Relaxed crystal structures

Th3UC4 (Cmmm), relaxed in r2SCAN:
{"group": "Cmmm", "cell": {"a": 7.448, "b": 10.53, "c": 3.725}, "sites": [["Th", "2a", 0, 0, 0], ["Th", "4f", 0.25, 0.25, 0.5], ["U", "2b", 0.5, 0, 0], ["C", "4h", 0.271, 0, 0.5], ["C", "4i", 0, 0.2631, 0]]}

Th3UC4 (Cmmm), relaxed in PBEsol:
{"group": "Cmmm", "cell": {"a": 7.325, "b": 10.339, "c": 3.661}, "sites": [["Th", "2a", 0, 0, 0], ["Th", "4f", 0.25, 0.25, 0.5], ["U", "2b", 0.5, 0, 0], ["C", "4h", 0.2809, 0, 0.5], ["C", "4i", 0, 0.2693, 0]]}

UHf3C4 (Cmmm), relaxed in r2SCAN:
{"group": "Cmmm", "cell": {"a": 6.728, "b": 9.438, "c": 3.333}, "sites": [["Hf", "2a", 0, 0, 0], ["Hf", "4f", 0.25, 0.25, 0.5], ["U", "2b", 0.5, 0, 0], ["C", "4h", 0.2446, 0, 0.5], ["C", "4i", 0, 0.2524, 0]]}

UHf3C4 (Pm-3m), relaxed in r2SCAN:
{"group": "Pm-3m", "cell": {"a": 4.732}, "sites": [["Hf", "3c", 0, 0.5, 0.5], ["U", "1a", 0, 0, 0], ["C", "1b", 0.5, 0.5, 0.5], ["C", "3d", 0.5, 0, 0]]}

UHf3C4 (Pmmm), relaxed in r2SCAN:
{"group": "Pmmm", "cell": {"a": 6.766, "b": 4.698, "c": 3.334}, "sites": [["U", "1a", 0, 0, 0], ["Hf", "1b", 0.5, 0, 0], ["Hf", "2l", 0.2632, 0.5, 0.5], ["C", "2j", 0.254, 0, 0.5], ["C", "1e", 0, 0.5, 0], ["C", "1f", 0.5, 0.5, 0]]}

HfZr3C4 (Pm-3m), relaxed in PBEsol:
{"group": "Pm-3m", "cell": {"a": 4.654}, "sites": [["Zr", "3c", 0, 0.5, 0.5], ["Hf", "1a", 0, 0, 0], ["C", "1b", 0.5, 0.5, 0.5], ["C", "3d", 0.5, 0, 0]]}

YTa3C4 (R-3m), relaxed in PBEsol:
{"group": "R-3m", "cell": {"a": 3.2, "c": 32.042}, "sites": [["Y", "3a", 0, 0, 0], ["Ta", "3b", 0, 0, 0.5], ["Ta", "6c", 0, 0, 0.2465], ["C", "6c", 0, 0, 0.1274], ["C", "6c", 0, 0, 0.3831]]}

UHf3C4 (R-3m), relaxed in r2SCAN:
{"group": "R-3m", "cell": {"a": 3.331, "c": 33.06}, "sites": [["U", "3a", 0, 0, 0], ["Hf", "3b", 0, 0, 0.5], ["Hf", "6c", 0, 0, 0.2457], ["C", "6c", 0, 0, 0.1261], ["C", "6c", 0, 0, 0.3781]]}

HfTi3C4 (R-3m), relaxed in PBEsol:
{"group": "R-3m", "cell": {"a": 3.1, "c": 30.242}, "sites": [["Hf", "3a", 0, 0, 0], ["Ti", "3b", 0, 0, 0.5], ["Ti", "6c", 0, 0, 0.2477], ["C", "6c", 0, 0, 0.1262], ["C", "6c", 0, 0, 0.3785]]}

ScTa3C4 (R-3m), relaxed in PBEsol:
{"group": "R-3m", "cell": {"a": 3.156, "c": 31.128}, "sites": [["Sc", "3a", 0, 0, 0], ["Ta", "3b", 0, 0, 0.5], ["Ta", "6c", 0, 0, 0.2494], ["C", "6c", 0, 0, 0.1257], ["C", "6c", 0, 0, 0.3782]]}

ThU3C4 (Cmmm), relaxed in r2SCAN:
{"group": "Cmmm", "cell": {"a": 7.144, "b": 10.2, "c": 3.6}, "sites": [["U", "2a", 0, 0, 0], ["U", "4f", 0.25, 0.25, 0.5], ["Th", "2b", 0.5, 0, 0], ["C", "4h", 0.2216, 0, 0.5], ["C", "4i", 0, 0.2373, 0]]}
